Relaxed crystal structures

LaBO3 (R-3c), relaxed in r2SCAN:
{"group": "R-3c", "cell": {"a": 5.161, "c": 18.219}, "sites": [["La", "6b", 0, 0, 0], ["B", "6a", 0, 0, 0.25], ["O", "18e", 0.2672, 0, 0.25]]}

LaYO3 (R-3), relaxed in r2SCAN:
{"group": "R-3", "cell": {"a": 5.988, "c": 15.507}, "sites": [["La", "6c", 0, 0, 0.3664], ["Y", "6c", 0, 0, 0.1461], ["O", "18f", 0.2993, 0.0198, 0.2471]]}

NaLaO2 (P3m1), relaxed in r2SCAN:
{"group": "P3m1", "cell": {"a": 3.71, "c": 5.934}, "sites": [["La", "1a", 0, 0, 0], ["O", "1b", "1/3", "2/3", 0.2255], ["O", "1c", "2/3", "1/3", 0.8248], ["Na", "1c", "2/3", "1/3", 0.4479]]}

NaLaO2 (R-3m), relaxed in r2SCAN:
{"group": "R-3m", "cell": {"a": 3.765, "c": 19.658}, "sites": [["Na", "3a", 0, 0, 0], ["La", "3b", 0, 0, 0.5], ["O", "6c", 0, 0, 0.1089]]}

La3O3(BO3) (R-3), relaxed in r2SCAN:
{"group": "R-3", "cell": {"a": 7.186, "c": 21.217}, "sites": [["La", "18f", 0.3422, -0.0042, 0.0939], ["O", "18f", 0.6701, 0.0031, 0.1251], ["O", "18f", 0.4536, 0.1815, 0.9939], ["B", "6c", 0, 0, 0.3373]]}

LiLaO2 (P3m1), relaxed in r2SCAN:
{"group": "P3m1", "cell": {"a": 3.679, "c": 5.336}, "sites": [["La", "1a", 0, 0, 0], ["O", "1b", "1/3", "2/3", 0.2507], ["O", "1c", "2/3", "1/3", 0.8033], ["Li", "1c", "2/3", "1/3", 0.4585]]}

La4Zr3O12 (R3), relaxed in r2SCAN:
{"group": "R3", "cell": {"a": 10.255, "c": 9.025}, "sites": [["La", "3a", 0, 0, 0], ["La", "9b", 0.129, 0.4161, 0.0658], ["Zr", "9b", 0.8761, 0.5943, 1.0423], ["O", "9b", 0.2268, 0.053, 0.1354], ["O", "9b", 0.7614, 0.9637, 0.9433], ["O", "9b", 0.1805, 0.4823, 0.3526], ["O", "9b", 0.863, 0.5696, 0.7956]]}
